Relaxed structures from a DFT study of an O vacancy holding one H in amorphous Sn-Zn oxide (Sn:Zn = 1:2)

They can include metastable forms and reference structures, such as a clean host or a free molecule. Learned potentials proposed many of the starting structures, and made any amorphous part.

A periodic cell (HO87Sn22Zn44, charge +1), relaxed in r2SCAN:
154
Lattice="12.3919 0 0 0 12.3919 0 0 0 12.3919" pbc="T T T"
O 3.427 5.523 0.099
O 2.326 2.398 0.228
Zn 3.981 9.14 0.231
O 2.058 8.671 0.326
O 4.532 0.659 0.402
O 9.724 12.065 0.385
Sn 1.781 6.63 0.523
Sn 8.328 10.519 0.473
Zn 2.633 0.496 0.645
O 6.773 9.183 0.614
O 6.908 11.952 0.611
Zn 8.079 1.185 0.679
O 0.852 4.732 0.847
O 12.304 10.422 0.903
O 9.323 8.839 1.018
Sn 11.242 5.253 1.191
Sn 11.236 8.796 1.239
Zn 3.072 3.896 1.299
O 12.227 7.105 1.28
O 5.093 3.427 1.374
Zn 5.563 5.456 1.416
O 12.111 2.056 1.576
O 7.593 6.227 1.579
Zn 10.762 0.454 1.748
O 9.534 4.342 1.705
Zn 5.552 0.193 1.977
Zn 7.593 8.108 2.047
O 4.21 8.96 2.076
O 9.008 1.486 2.258
O 1.883 0.287 2.436
Zn 10.517 2.852 2.41
O 2.3 6.659 2.461
Zn 0.455 11.35 2.488
O 8.374 10.595 2.647
Zn 8.233 5.066 2.993
Zn 2.53 8.482 3.004
H 7.856 11.327 3.013
Zn 1.414 2.076 3.112
O 2.997 3.292 3.185
O 11.657 5.15 3.23
O 5.13 5.272 3.26
O 11.232 9.153 3.318
O 4.531 11.512 3.299
Sn 5.258 3.192 3.357
O 11.33 12.152 3.437
O 6.101 1.233 3.562
O 7.266 3.534 3.579
Zn 1.073 5.741 3.597
Sn 5.205 9.665 3.643
O 1.506 10.095 3.675
O 6.492 8.096 3.773
Zn 2.66 11.729 3.918
Sn 8.22 1.827 4.12
Sn 9.721 7.636 4.138
Zn 9.848 10.955 4.058
O 10.187 2.614 4.345
Zn 4.998 6.79 4.323
Zn 10.496 4.515 4.724
O 3.851 8.527 4.696
O 8.902 5.692 4.799
O 8.624 12.363 4.761
O 1.196 7.515 4.898
Zn 11.317 1.033 4.979
O 0.752 1.862 4.99
Sn 0.146 9.273 4.957
Zn 5.086 0.068 5.068
Zn 3.273 4.321 5.105
O 4.708 2.982 5.286
O 1.493 4.909 5.305
O 8.854 9.155 5.29
O 6.116 10.495 5.263
Zn 6.963 8.819 5.735
O 3.11 12.334 5.691
O 11.233 10.626 5.761
O 3.935 6.113 5.885
O 11.095 7.893 5.85
Zn 0.47 3.48 6.048
O 8.018 2.437 6.066
Zn 0.061 6.359 6.221
Zn 7.529 11.766 6.221
Zn 7.74 5.552 6.285
Sn 2.766 7.747 6.29
O 11.4 4.753 6.43
Zn 1.885 1.216 6.524
O 1.577 9.504 6.566
O 6.006 0.551 6.72
Sn 6.088 2.616 6.811
O 10.961 0.982 6.899
O 6.818 7.334 6.881
O 6.264 4.577 7.018
Sn 9.929 9.43 6.982
Zn 2.662 11.033 7.101
Zn 9.5 2.152 7.323
Zn 5.046 6.146 7.509
Zn 11.707 11.738 7.493
O 8.532 10.848 7.578
O 1.549 2.764 7.71
O 1.278 7.043 7.694
O 3.975 8.009 7.87
O 4.488 2.267 8.015
O 1.183 12.189 7.978
Zn 10.388 5.104 8.107
O 8.581 5.689 8.12
Zn 0.743 8.982 8.349
O 11.403 9.881 8.326
O 4.065 10.933 8.355
Zn 4.758 0.329 8.476
O 7.38 2.56 8.557
O 9.287 8.38 8.58
O 10.502 3.216 8.667
Sn 7.553 7.379 8.814
Zn 12.324 2.697 8.894
O 3.25 5.257 9.042
Zn 7.311 4.458 9.069
Sn 3.092 3.06 9.234
O 11.688 5.985 9.204
Zn 7.54 10.606 9.25
Sn 1.29 5.765 9.333
O 5.991 5.975 9.259
O 6.354 9.034 9.34
Sn 4.138 9.246 9.456
O 3.034 1.124 9.822
O 1.96 9.442 9.777
O 6.351 12.237 9.78
Sn 1.348 0.095 10.008
Zn 10.25 9.409 10.027
Sn 7.528 1.41 10.11
O 1.285 3.844 10.118
O 9.452 1.261 10.376
O 12.119 11.272 10.436
O 0.079 1.568 10.587
Zn 9.962 3.225 10.576
O 4.508 3.575 10.621
O 8.382 4.316 10.737
Sn 4.574 5.638 10.745
O 7.96 7.373 10.811
O 8.838 10.562 10.789
Zn 11.377 6.827 10.89
O 4.394 7.686 10.89
O 1.059 6.721 11.034
Zn 10.468 12.12 10.977
O 4.616 10.2 11.192
Zn 6.316 8.384 11.336
O 11.523 8.752 11.396
Sn 0.915 9.883 11.524
Zn 5.441 11.84 11.585
O 2.023 11.599 11.699
O 6.957 2.09 11.831
O 11.184 3.847 11.903
O 6.115 5.649 12.015
Sn 8.175 5.791 12.041
Zn 5.022 2.443 12.104
Sn 0.515 2.932 12.121
O 10.128 6.336 12.264

A periodic cell (HO87Sn22Zn44, charge +1), relaxed in HSE06:
154
Lattice="12.3919 0 0 0 12.3919 0 0 0 12.3919" pbc="T T T"
O 3.413 5.532 0.092
O 2.265 2.406 0.25
Zn 3.962 9.135 0.227
O 2.043 8.665 0.311
O 4.513 0.672 0.408
O 9.647 12.029 0.361
Sn 1.769 6.621 0.52
Sn 8.299 10.479 0.458
O 6.789 9.128 0.592
O 6.865 11.893 0.628
Zn 2.608 0.519 0.658
Zn 8.048 1.111 0.677
O 0.832 4.718 0.89
O 12.307 10.425 0.909
O 9.348 8.851 1.016
Sn 11.238 5.272 1.187
O 12.223 7.111 1.233
Sn 11.248 8.801 1.233
Zn 3.075 3.882 1.274
O 11.903 1.964 1.354
O 5.111 3.455 1.371
Zn 5.579 5.461 1.411
O 7.602 6.207 1.566
Zn 10.705 0.395 1.715
O 9.551 4.346 1.677
Zn 5.523 0.188 1.984
Zn 7.61 8.089 2.052
O 4.211 9.01 2.084
O 8.951 1.452 2.263
Zn 10.45 2.804 2.336
O 2.281 6.676 2.448
O 1.894 0.298 2.487
Zn 0.448 11.367 2.502
O 8.366 10.575 2.634
Zn 8.263 5.063 2.988
Zn 2.539 8.488 2.99
H 7.85 11.308 2.99
O 3.11 3.298 3.191
O 11.614 5.256 3.227
O 5.156 5.283 3.269
O 11.262 9.102 3.308
O 4.537 11.507 3.331
Zn 1.725 2.004 3.384
Sn 5.295 3.216 3.355
O 11.299 12.138 3.419
O 6.077 1.258 3.552
O 7.29 3.529 3.571
Zn 1.054 5.761 3.592
Sn 5.201 9.665 3.666
O 1.484 10.081 3.677
O 6.48 8.11 3.773
Zn 2.668 11.646 3.942
Sn 8.215 1.824 4.122
Sn 9.732 7.63 4.133
Zn 9.818 10.955 4.067
O 10.185 2.613 4.297
Zn 5.006 6.803 4.325
Zn 10.516 4.506 4.705
O 3.837 8.539 4.697
O 8.585 12.361 4.749
O 8.918 5.686 4.8
Zn 11.315 1.047 4.942
O 1.202 7.513 4.924
Sn 0.138 9.252 4.956
Zn 5.072 0.1 5.073
O 0.765 1.849 5.052
Zn 3.342 4.366 5.135
O 4.756 3.007 5.291
O 1.535 4.882 5.253
O 8.874 9.156 5.29
O 6.106 10.482 5.277
Zn 6.987 8.817 5.727
O 3.094 12.334 5.7
O 11.094 7.892 5.843
O 11.242 10.603 5.754
O 3.951 6.15 5.9
O 8.017 2.429 6.065
Zn 0.523 3.505 6.085
Zn 0.065 6.371 6.233
Zn 7.513 11.762 6.222
Zn 7.762 5.552 6.296
Sn 2.768 7.763 6.299
O 11.424 4.756 6.415
Zn 1.863 1.187 6.599
O 1.574 9.502 6.563
O 6 0.57 6.72
Sn 6.098 2.627 6.824
O 10.942 0.956 6.856
O 6.832 7.335 6.885
O 6.281 4.578 7.032
Sn 9.931 9.436 6.978
Zn 2.663 11.025 7.117
Zn 9.522 2.151 7.314
Zn 5.067 6.168 7.518
Zn 11.704 11.735 7.483
O 8.528 10.837 7.569
O 1.563 2.78 7.721
O 1.302 7.035 7.695
O 3.967 8.044 7.868
O 4.499 2.287 8.036
O 1.173 12.181 8.007
Zn 10.412 5.115 8.105
O 8.595 5.692 8.133
O 11.395 9.88 8.319
Zn 0.746 8.989 8.352
O 4.062 10.938 8.373
Zn 4.769 0.336 8.475
O 7.374 2.561 8.565
O 9.281 8.38 8.554
O 10.51 3.226 8.659
Sn 7.56 7.376 8.806
Zn 12.343 2.753 8.933
Zn 7.316 4.466 9.074
O 3.262 5.272 9.058
Sn 3.097 3.071 9.249
O 11.716 6.01 9.189
Zn 7.533 10.59 9.244
Sn 1.307 5.774 9.338
O 5.996 5.985 9.268
O 6.351 9.017 9.338
Sn 4.136 9.253 9.463
O 3.007 1.14 9.812
O 1.954 9.446 9.787
O 6.362 12.243 9.781
Sn 1.331 0.115 10.027
Zn 10.24 9.378 10.024
Sn 7.531 1.407 10.1
O 1.308 3.866 10.093
O 9.445 1.266 10.362
O 12.115 11.29 10.448
O 0.087 1.595 10.579
Zn 9.954 3.241 10.575
O 4.495 3.592 10.64
Sn 4.567 5.647 10.745
O 8.352 4.306 10.769
O 7.982 7.362 10.785
O 8.827 10.533 10.78
Zn 11.395 6.803 10.909
O 4.376 7.688 10.872
O 1.066 6.703 11.039
Zn 10.428 12.098 10.969
O 4.606 10.197 11.191
Zn 6.309 8.329 11.321
O 11.538 8.756 11.387
Sn 0.909 9.894 11.521
Zn 5.422 11.842 11.589
O 2.001 11.613 11.705
O 6.955 2.039 11.821
O 11.227 3.962 11.813
O 6.107 5.731 12.006
Sn 8.176 5.806 12.032
Zn 5.047 2.451 12.114
Sn 0.45 2.909 12.153
O 10.112 6.353 12.273

A periodic cell (HO87Sn22Zn44, charge +1), relaxed in r2SCAN:
154
Lattice="12.3919 0 0 0 12.3919 0 0 0 12.3919" pbc="T T T"
O 2.39 2.359 0.234
O 3.41 5.509 0.193
O 2.099 8.65 0.3
O 9.725 12.101 0.314
Zn 3.921 9.327 0.352
Sn 8.478 10.388 0.423
O 4.657 0.656 0.491
Sn 1.752 6.658 0.575
O 6.938 9.094 0.579
Zn 2.759 0.466 0.691
Zn 8.14 1.028 0.724
Sn 11.214 5.33 0.841
O 7.013 11.777 0.794
O 0.785 4.759 0.947
O 12.296 10.223 0.967
O 12.036 7.184 1.142
Zn 3.083 3.802 1.321
O 5.135 3.582 1.427
Zn 5.094 5.63 1.471
O 8.118 6.434 1.499
Sn 10.954 8.88 1.548
O 12.258 1.988 1.562
Zn 10.819 0.416 1.655
H 5.111 7.247 1.671
Zn 6.719 7.735 1.894
Zn 5.639 0.087 2.078
O 9.98 4.484 2.063
O 9.155 1.614 2.186
O 4.065 9.493 2.225
O 9.367 9.976 2.292
Zn 10.743 2.799 2.413
Zn 0.531 11.332 2.408
O 1.963 0.232 2.454
O 2.183 6.814 2.519
Zn 8.3 5.13 2.854
Zn 1.456 2.009 3.128
Zn 2.533 8.605 3.116
O 3.011 3.206 3.171
O 6.396 1.383 3.28
O 11.395 12.147 3.347
Sn 5.417 3.204 3.374
O 4.871 5.186 3.557
O 11.341 8.709 3.554
O 4.608 11.766 3.635
O 7.393 3.709 3.657
Zn 0.852 6.125 3.691
O 11.341 5.983 3.846
O 6.327 8.111 3.812
O 1.432 10.165 3.789
Sn 5.146 9.828 3.875
Zn 9.828 10.988 3.928
Sn 8.308 1.858 4.035
Zn 2.641 11.755 4.026
O 10.277 2.631 4.338
Zn 5.025 6.832 4.527
Zn 3.187 4.624 4.618
Sn 10.168 7.411 4.618
O 8.658 12.354 4.632
Zn 10.446 4.478 4.766
O 8.857 5.874 4.75
O 3.78 8.66 4.818
Zn 11.371 0.967 4.926
O 0.765 1.868 4.987
O 1.395 4.942 5.146
O 1.242 7.617 5.061
Zn 4.805 0.536 5.234
O 4.856 2.579 5.209
Sn 0.2 9.367 5.182
O 8.975 8.889 5.305
O 6.288 10.38 5.373
O 11.117 10.663 5.628
Zn 7.085 8.688 5.659
O 2.964 12.369 5.823
O 3.83 6.164 5.947
O 8.072 2.391 6.024
Zn 0.49 3.502 6.011
Zn 7.472 11.807 6.059
Zn 7.669 5.565 6.234
O 11.263 7.949 6.252
Zn 0.181 6.287 6.388
Sn 2.767 7.847 6.45
O 11.391 4.739 6.45
Zn 1.796 1.285 6.63
O 6.017 0.529 6.767
O 11.022 1.055 6.828
Sn 6.157 2.579 6.832
O 6.729 7.268 6.836
O 1.528 9.559 6.783
O 6.204 4.549 6.896
Sn 9.901 9.574 7.034
Zn 9.536 2.156 7.298
Zn 2.59 11.099 7.288
O 8.461 10.921 7.471
Zn 4.924 6.002 7.571
Zn 11.675 11.892 7.593
O 1.557 2.881 7.762
O 1.33 7.042 7.826
O 4.012 7.99 7.972
O 4.53 2.278 8.051
Zn 10.37 5.075 8.104
O 8.575 5.699 8.058
O 1.163 12.31 8.1
O 11.349 10.155 8.26
O 4.105 10.946 8.39
Zn 4.775 0.338 8.539
O 7.41 2.575 8.552
O 9.223 8.441 8.567
Zn 0.543 9.025 8.639
O 10.512 3.192 8.662
Sn 7.485 7.41 8.729
Zn 12.354 2.739 8.931
Zn 7.36 4.46 9.059
O 3.35 5.211 9.064
Zn 7.477 10.663 9.136
O 11.805 5.706 9.188
Sn 3.166 3.026 9.314
O 6.02 5.917 9.252
O 6.323 9.073 9.272
Sn 1.394 5.695 9.371
Sn 4.123 9.275 9.508
O 2.05 9.592 9.816
O 6.336 12.271 9.82
O 3.099 1.09 9.889
Sn 1.395 0.08 10.128
Sn 7.56 1.408 10.11
O 1.423 3.817 10.249
O 9.488 1.251 10.258
Zn 9.983 9.205 10.281
O 11.904 8.697 10.45
Zn 9.954 3.211 10.545
O 0.139 1.597 10.595
O 12.156 11.331 10.579
O 4.572 3.572 10.714
Zn 11.458 6.875 10.678
O 7.885 7.427 10.713
O 8.731 10.703 10.678
O 8.336 4.259 10.757
Sn 4.648 5.634 10.796
O 4.423 7.657 10.894
Zn 10.399 12.046 10.862
O 1.096 6.599 11.088
Zn 6.272 8.509 11.282
O 4.759 10.165 11.275
Sn 0.875 9.84 11.545
Zn 5.591 11.832 11.68
O 10.117 6.194 11.843
O 2.051 11.549 11.825
O 7.021 1.96 11.886
O 11.182 3.711 11.924
Sn 8.118 5.871 11.92
Sn 0.579 2.896 12.131
O 6.14 5.614 12.14
Zn 5.157 2.473 12.216
O 9.846 8.95 12.308

A periodic cell (HO87Sn22Zn44, charge +1), relaxed in HSE06:
154
Lattice="12.3919 0 0 0 12.3919 0 0 0 12.3919" pbc="T T T"
O 2.366 2.366 0.248
O 3.4 5.519 0.186
O 2.09 8.642 0.278
O 9.719 12.095 0.323
Zn 3.921 9.293 0.357
Sn 8.492 10.384 0.421
O 4.656 0.647 0.488
Sn 1.747 6.658 0.569
O 6.965 9.09 0.559
Zn 2.755 0.47 0.689
Zn 8.133 1.012 0.731
Sn 11.215 5.342 0.808
O 7.019 11.758 0.801
O 0.77 4.77 0.933
O 12.314 10.217 0.967
O 12.02 7.186 1.137
Zn 3.088 3.803 1.322
O 5.133 3.577 1.43
Zn 5.098 5.626 1.445
O 8.076 6.397 1.476
Sn 10.969 8.89 1.544
O 12.231 1.998 1.551
Zn 10.81 0.442 1.654
H 5.108 7.255 1.662
Zn 6.73 7.75 1.886
Zn 5.636 0.089 2.081
O 10.024 4.533 2.077
O 9.144 1.633 2.187
O 4.072 9.501 2.235
O 9.382 9.972 2.282
Zn 10.722 2.824 2.41
Zn 0.523 11.328 2.426
O 1.959 0.228 2.459
O 2.167 6.83 2.502
Zn 8.326 5.131 2.86
Zn 1.475 2.003 3.147
Zn 2.531 8.612 3.116
O 3.02 3.202 3.172
O 6.395 1.398 3.269
O 11.386 12.154 3.341
Sn 5.437 3.215 3.367
O 4.877 5.179 3.548
O 7.402 3.704 3.649
O 11.336 8.697 3.55
O 4.615 11.758 3.647
Zn 0.871 6.12 3.699
O 6.309 8.121 3.801
O 1.418 10.16 3.804
O 11.363 5.988 3.898
Sn 5.133 9.824 3.891
Zn 9.83 10.998 3.92
Sn 8.302 1.86 4.035
Zn 2.645 11.738 4.024
O 10.26 2.641 4.334
Zn 4.993 6.839 4.489
Zn 3.216 4.592 4.639
Sn 10.188 7.408 4.631
O 8.637 12.358 4.611
Zn 10.455 4.482 4.787
O 8.87 5.887 4.751
O 3.769 8.665 4.823
Zn 11.366 0.99 4.916
O 0.761 1.876 4.995
O 1.249 7.62 5.071
Zn 4.782 0.556 5.239
O 4.871 2.599 5.199
O 1.426 4.943 5.15
Sn 0.198 9.351 5.189
O 8.986 8.859 5.32
O 6.287 10.363 5.367
Zn 7.092 8.673 5.641
O 11.118 10.634 5.628
O 2.953 12.364 5.826
O 3.841 6.182 5.948
O 8.063 2.378 6.024
Zn 0.529 3.515 6.03
Zn 7.462 11.799 6.052
Zn 7.688 5.572 6.25
O 11.272 7.949 6.256
Zn 0.191 6.283 6.386
O 11.407 4.73 6.463
Sn 2.765 7.842 6.457
Zn 1.77 1.266 6.641
O 6.009 0.54 6.758
O 11.003 1.024 6.813
Sn 6.157 2.579 6.833
O 6.74 7.269 6.848
O 1.525 9.55 6.781
O 6.223 4.54 6.896
Sn 9.898 9.566 7.031
Zn 9.545 2.144 7.296
Zn 2.59 11.092 7.296
O 8.463 10.909 7.458
Zn 4.957 6.025 7.55
Zn 11.674 11.877 7.59
O 1.56 2.875 7.766
O 1.35 7.021 7.826
O 4.006 8.017 7.966
O 4.532 2.288 8.055
Zn 10.383 5.07 8.113
O 8.583 5.706 8.072
O 1.154 12.299 8.114
O 11.334 10.141 8.259
O 4.095 10.95 8.413
Zn 4.785 0.339 8.538
O 7.392 2.569 8.56
O 9.211 8.447 8.563
Zn 0.548 9.034 8.643
O 10.515 3.187 8.666
Sn 7.487 7.41 8.732
Zn 12.366 2.77 8.964
Zn 7.358 4.462 9.056
O 3.338 5.21 9.082
Zn 7.489 10.652 9.135
O 11.82 5.718 9.184
O 6.015 5.92 9.247
Sn 3.163 3.032 9.311
O 6.325 9.066 9.269
Sn 1.397 5.699 9.38
Sn 4.122 9.275 9.513
O 2.056 9.581 9.824
O 6.347 12.273 9.822
O 3.069 1.108 9.876
Sn 1.381 0.097 10.132
Sn 7.551 1.41 10.108
O 1.415 3.818 10.235
O 9.467 1.25 10.259
Zn 10.003 9.225 10.27
Zn 9.942 3.206 10.547
O 11.919 8.704 10.458
O 0.14 1.603 10.617
O 12.157 11.337 10.577
O 4.549 3.578 10.716
Zn 11.46 6.881 10.676
O 7.877 7.409 10.704
O 8.738 10.702 10.684
O 8.323 4.255 10.765
Sn 4.64 5.634 10.783
O 4.42 7.649 10.877
Zn 10.39 12.053 10.873
O 1.089 6.584 11.095
Zn 6.273 8.503 11.271
O 4.758 10.147 11.28
Sn 0.882 9.85 11.538
Zn 5.598 11.815 11.688
O 10.104 6.192 11.83
O 2.04 11.561 11.809
O 7.02 1.943 11.879
O 11.184 3.72 11.916
Sn 8.105 5.866 11.908
Sn 0.566 2.898 12.146
O 6.128 5.609 12.112
Zn 5.165 2.473 12.214
O 9.864 8.964 12.312
